Relaxed structures: F-43m ZnS(100) on R-3m CdCN2(01-12)

4 cells of ZnS(100) on 3 of CdCN2(01-12), with [010] along [01-1-1]; the film is strained by −1.3% and −1.8% in the plane and +1.9% along its normal. The learned potential PET-MAD placed the film on the substrate, for up to three pairs of terminations. DFT then relaxed up to 6 Å on each side of the interface, with the rest of the substrate held and the rest of the film rigid, and the same atoms of each slab alone.

The interface (21 C, 21 Cd, 42 N, 28 S and 28 Zn atoms), relaxed in r2SCAN+rVV10:
140
Lattice="0 5.2726 0 -10.5986 0 0 0 0 50.4" pbc="T T F"
N -8.829 1.879 6.751
N -5.296 1.879 6.751
N -1.763 1.879 6.751
C -8.829 0.704 7.063
C -5.296 0.704 7.063
C -1.764 0.704 7.063
Cd -10.595 3.27 7.15
Cd -7.062 3.27 7.15
Cd -3.53 3.27 7.15
N -8.83 4.783 7.401
N -5.297 4.783 7.401
N -1.764 4.783 7.401
N -7.067 3.132 9.502
N -3.534 3.132 9.502
N -0.001 3.132 9.502
Cd -8.833 4.621 9.839
Cd -5.3 4.621 9.839
Cd -1.768 4.621 9.839
C -7.066 1.978 9.91
C -3.533 1.978 9.91
C 0 1.978 9.91
N -7.065 0.822 10.317
N -3.532 0.822 10.317
N 0.001 0.822 10.317
N -8.832 4.309 12.2
N -5.299 4.309 12.2
N -1.766 4.309 12.2
Cd -7.066 0.538 12.676
Cd -3.533 0.538 12.676
Cd 0 0.538 12.676
C -8.832 3.175 12.676
C -5.299 3.175 12.676
C -1.766 3.175 12.676
N -8.832 2.04 13.152
N -5.299 2.04 13.152
N -1.766 2.04 13.152
N -7.066 0.22 15.021
N -3.533 0.22 15.021
N 0 0.22 15.021
Cd -8.832 1.722 15.497
Cd -5.299 1.722 15.497
Cd -1.766 1.722 15.497
C -7.066 4.358 15.497
C -3.533 4.358 15.497
C 0 4.358 15.497
N -7.066 3.224 15.973
N -3.533 3.224 15.973
N 0 3.224 15.973
N -8.832 1.403 17.843
N -5.299 1.403 17.843
N -1.766 1.403 17.843
C -8.832 0.269 18.318
C -5.299 0.269 18.318
C -1.766 0.269 18.318
Cd -7.066 2.905 18.318
Cd -3.533 2.905 18.318
Cd 0 2.905 18.318
N -8.832 4.407 18.794
N -5.299 4.407 18.794
N -1.766 4.407 18.794
N -10.594 2.611 20.688
N -7.089 2.634 20.668
N -3.509 2.582 20.667
C -3.495 1.441 21.125
C -7.086 1.474 21.067
Cd -8.875 4.148 21.111
Cd -5.272 4.101 21.103
C -0.011 1.486 21.193
Cd -1.744 4.109 21.157
N -7.084 0.313 21.465
N -3.482 0.303 21.584
N -0.025 0.371 21.7
N -5.293 3.834 23.433
N -1.728 3.725 23.543
N -8.85 3.963 23.508
Cd -7.012 0.04 23.785
C -5.323 2.64 23.771
C -1.764 2.575 23.941
C -8.771 2.794 23.87
Cd -3.597 5.241 23.97
N -5.339 1.476 24.089
Cd -10.578 0.055 24.18
N -8.702 1.637 24.27
N -1.816 1.421 24.401
Zn -8.198 1.794 26.283
Zn -2.481 1.647 26.38
S -4.106 0.264 26.847
S -6.657 3.226 26.828
S -9.595 0.252 26.946
S -1.224 3.274 27.051
Zn -5.415 1.756 28.173
Zn -8.055 4.341 28.311
Zn -0.112 1.748 28.394
Zn -2.759 4.372 28.374
S -6.722 0.446 29.622
S -1.454 0.44 29.743
S -9.347 3.047 29.726
S -4.119 3.027 29.658
Zn -5.418 4.388 31.026
Zn -8.023 1.716 31.061
Zn -2.784 1.768 31.068
Zn -0.103 4.376 31.059
S -9.382 0.426 32.422
S -4.083 0.426 32.422
S -6.732 3.063 32.422
S -1.433 3.063 32.422
Zn -5.408 1.745 33.79
Zn -0.108 1.745 33.79
Zn -8.057 4.381 33.79
Zn -2.758 4.381 33.79
S -6.732 0.426 35.159
S -1.433 0.426 35.159
S -9.382 3.063 35.159
S -4.083 3.063 35.159
Zn -8.057 1.745 36.527
Zn -2.758 1.745 36.527
Zn -5.408 4.381 36.527
Zn -0.108 4.381 36.527
S -9.382 0.426 37.896
S -4.083 0.426 37.896
S -6.732 3.063 37.896
S -1.433 3.063 37.896
Zn -5.405 1.746 39.243
Zn -0.106 1.746 39.243
Zn -8.055 4.382 39.264
Zn -2.756 4.382 39.264
S -6.719 0.441 40.627
S -1.42 0.441 40.627
S -9.391 3.051 40.626
S -4.092 3.051 40.626
Zn -8.056 1.746 42.005
Zn -2.756 1.746 42.005
Zn -5.404 4.381 42.001
Zn -0.104 4.381 42.001
S -9.22 0.266 43.418
S -3.921 0.266 43.418
S -6.896 3.233 43.416
S -1.597 3.233 43.416
Zn -5.411 1.748 43.633
Zn -0.112 1.748 43.633

The strained slab of F-43m ZnS(100) alone (28 S and 28 Zn atoms), relaxed in r2SCAN+rVV10:
56
Lattice="0 5.2726 0 -10.5986 0 0 0 0 30.24" pbc="T T F"
Zn -8.049 1.757 6.642
Zn -2.751 1.758 6.641
S -9.538 0.274 6.864
S -4.239 0.273 6.863
S -6.562 3.24 6.86
S -1.263 3.241 6.859
Zn -5.403 1.756 8.272
Zn -0.105 1.757 8.272
Zn -8.052 4.392 8.276
Zn -2.753 4.392 8.276
S -6.737 0.448 9.655
S -1.436 0.448 9.655
S -9.365 3.061 9.655
S -4.065 3.061 9.655
Zn -8.051 1.754 11.032
Zn -2.751 1.754 11.032
Zn -5.401 4.39 11.011
Zn -0.102 4.39 11.011
S -9.374 0.435 12.388
S -4.075 0.435 12.388
S -6.725 3.071 12.388
S -1.425 3.071 12.388
Zn -5.4 1.753 13.756
Zn -0.101 1.753 13.756
Zn -8.05 4.39 13.756
Zn -2.75 4.39 13.756
S -6.725 0.435 15.125
S -1.425 0.435 15.125
S -9.374 3.071 15.125
S -4.075 3.071 15.125
Zn -8.05 1.753 16.493
Zn -2.75 1.753 16.493
Zn -5.4 4.39 16.493
Zn -0.101 4.39 16.493
S -9.374 0.435 17.861
S -4.075 0.435 17.861
S -6.725 3.071 17.861
S -1.425 3.071 17.861
Zn -5.398 1.754 19.209
Zn -0.099 1.754 19.209
Zn -8.047 4.391 19.23
Zn -2.748 4.391 19.23
S -6.711 0.45 20.593
S -1.412 0.45 20.593
S -9.383 3.06 20.592
S -4.084 3.06 20.592
Zn -8.048 1.755 21.971
Zn -2.749 1.755 21.971
Zn -5.396 4.39 21.966
Zn -0.097 4.39 21.966
S -9.213 0.274 23.384
S -3.913 0.274 23.384
S -6.888 3.242 23.382
S -1.589 3.242 23.382
Zn -5.403 1.757 23.599
Zn -0.104 1.757 23.599

The interface (21 C, 21 Cd, 42 N, 28 S and 28 Zn atoms), relaxed in r2SCAN+rVV10:
140
Lattice="0 5.2726 0 -10.5986 0 0 0 0 53.76" pbc="T T F"
N -8.829 1.879 7.263
N -5.296 1.879 7.263
N -1.763 1.879 7.263
C -8.829 0.704 7.575
C -5.296 0.704 7.575
C -1.764 0.704 7.575
Cd -10.595 3.27 7.662
Cd -7.062 3.27 7.662
Cd -3.53 3.27 7.662
N -8.83 4.783 7.913
N -5.297 4.783 7.913
N -1.764 4.783 7.913
N -7.067 3.132 10.014
N -3.534 3.132 10.014
N -0.001 3.132 10.014
C -7.066 1.978 10.422
C -3.533 1.978 10.422
C 0 1.978 10.422
Cd -8.833 4.621 10.351
Cd -5.3 4.621 10.351
Cd -1.768 4.621 10.351
N -7.065 0.822 10.829
N -3.532 0.822 10.829
N 0.001 0.822 10.829
N -8.832 4.309 12.712
N -5.299 4.309 12.712
N -1.766 4.309 12.712
Cd -7.066 0.538 13.188
Cd -3.533 0.538 13.188
Cd 0 0.538 13.188
C -8.832 3.175 13.188
C -5.299 3.175 13.188
C -1.766 3.175 13.188
N -8.832 2.04 13.664
N -5.299 2.04 13.664
N -1.766 2.04 13.664
N -7.066 0.22 15.533
N -3.533 0.22 15.533
N 0 0.22 15.533
Cd -8.832 1.722 16.009
Cd -5.299 1.722 16.009
Cd -1.766 1.722 16.009
C -7.066 4.358 16.009
C -3.533 4.358 16.009
C 0 4.358 16.009
N -7.066 3.224 16.485
N -3.533 3.224 16.485
N 0 3.224 16.485
N -8.832 1.403 18.355
N -5.299 1.403 18.355
N -1.766 1.403 18.355
C -8.832 0.269 18.831
C -5.299 0.269 18.831
C -1.766 0.269 18.831
Cd -7.066 2.905 18.831
Cd -3.533 2.905 18.831
Cd 0 2.905 18.831
N -8.832 4.407 19.306
N -5.299 4.407 19.306
N -1.766 4.407 19.306
N -10.579 2.594 21.18
N -7.075 2.593 21.19
N -3.534 2.622 21.153
C -10.572 1.457 21.644
C -3.537 1.47 21.574
Cd -5.309 4.09 21.648
Cd -1.747 4.097 21.636
C -7.077 1.457 21.655
Cd -8.829 4.08 21.698
N -3.537 0.32 21.997
N -10.567 0.322 22.111
N -7.077 0.322 22.123
N -5.25 3.849 24.006
N -1.795 3.831 23.96
N -8.834 3.825 24.116
Cd -3.525 0.114 24.305
C -5.242 2.686 24.436
C -1.801 2.662 24.369
Cd -10.588 0.102 24.464
Cd -7.04 0.113 24.46
C -8.828 2.667 24.557
N -1.793 1.517 24.791
N -5.247 1.544 24.871
N -8.819 1.522 24.992
S -1.002 4.318 26.948
S -6.744 4.179 27
Zn -1.93 0.247 28.497
Zn -7.386 0.302 28.534
Zn -5.307 3.488 28.48
Zn -10.475 3.433 28.574
S -3.66 4.493 29.739
S -6.288 1.833 29.827
S -0.988 1.833 29.852
S -8.958 4.503 29.909
Zn -4.961 0.506 31.194
Zn -7.639 3.124 31.216
Zn -2.39 3.14 31.167
Zn -10.298 0.522 31.269
S -8.959 1.835 32.6
S -3.667 1.828 32.572
S -1.049 4.444 32.572
S -6.303 4.465 32.568
Zn -7.643 0.508 33.946
Zn -2.343 0.508 33.946
Zn -10.292 3.145 33.946
Zn -4.993 3.145 33.946
S -6.318 1.826 35.315
S -1.019 1.826 35.315
S -8.967 4.463 35.315
S -3.668 4.463 35.315
Zn -10.292 0.508 36.683
Zn -4.993 0.508 36.683
Zn -7.643 3.145 36.683
Zn -2.343 3.145 36.683
S -8.967 1.826 38.051
S -3.668 1.826 38.051
S -6.318 4.463 38.051
S -1.019 4.463 38.051
Zn -7.643 0.508 39.42
Zn -2.343 0.508 39.42
Zn -10.292 3.145 39.42
Zn -4.993 3.145 39.42
S -6.317 1.826 40.772
S -1.018 1.826 40.772
S -8.967 4.464 40.799
S -3.668 4.464 40.799
Zn -10.309 0.525 42.153
Zn -5.01 0.525 42.153
Zn -7.625 3.128 42.152
Zn -2.325 3.128 42.152
S -8.966 1.828 43.529
S -3.667 1.828 43.529
S -6.316 4.462 43.532
S -1.017 4.462 43.532
Zn -7.947 0.2 44.824
Zn -2.648 0.2 44.824
Zn -9.981 3.452 44.831
Zn -4.681 3.452 44.831
S -8.968 4.472 46.448
S -3.669 4.472 46.448

The strained slab of F-43m ZnS(100) alone (28 S and 28 Zn atoms), relaxed in r2SCAN+rVV10:
56
Lattice="0 5.2726 0 -10.5986 0 0 0 0 33.6" pbc="T T F"
S -6.314 4.459 7.015
S -1.015 4.46 7.015
Zn -7.32 0.194 8.649
Zn -2.021 0.195 8.649
Zn -5.299 3.458 8.648
Zn 0 3.459 8.648
S -8.96 4.462 9.949
S -3.66 4.462 9.949
S -6.309 1.825 9.953
S -1.01 1.826 9.953
Zn -10.268 0.522 11.33
Zn -4.969 0.522 11.331
Zn -7.652 3.126 11.33
Zn -2.353 3.127 11.33
S -8.959 1.823 12.707
S -3.66 1.823 12.707
S -6.31 4.459 12.686
S -1.01 4.46 12.686
Zn -7.635 0.504 14.063
Zn -2.335 0.504 14.063
Zn -10.284 3.141 14.063
Zn -4.985 3.141 14.063
S -6.31 1.823 15.431
S -1.011 1.823 15.431
S -8.96 4.459 15.431
S -3.66 4.459 15.431
Zn -10.284 0.504 16.799
Zn -4.985 0.504 16.799
Zn -7.635 3.141 16.799
Zn -2.335 3.141 16.799
S -8.96 1.823 18.168
S -3.66 1.823 18.168
S -6.31 4.459 18.168
S -1.011 4.459 18.168
Zn -7.635 0.504 19.536
Zn -2.335 0.504 19.536
Zn -10.284 3.141 19.536
Zn -4.985 3.141 19.536
S -6.309 1.822 20.889
S -1.01 1.822 20.889
S -8.959 4.46 20.916
S -3.66 4.46 20.916
Zn -10.301 0.521 22.269
Zn -5.002 0.521 22.269
Zn -7.617 3.124 22.269
Zn -2.317 3.124 22.269
S -8.958 1.824 23.645
S -3.659 1.824 23.645
S -6.308 4.458 23.648
S -1.009 4.458 23.648
Zn -7.939 0.196 24.94
Zn -2.64 0.196 24.94
Zn -9.973 3.448 24.947
Zn -4.673 3.448 24.947
S -8.96 4.468 26.565
S -3.661 4.468 26.565
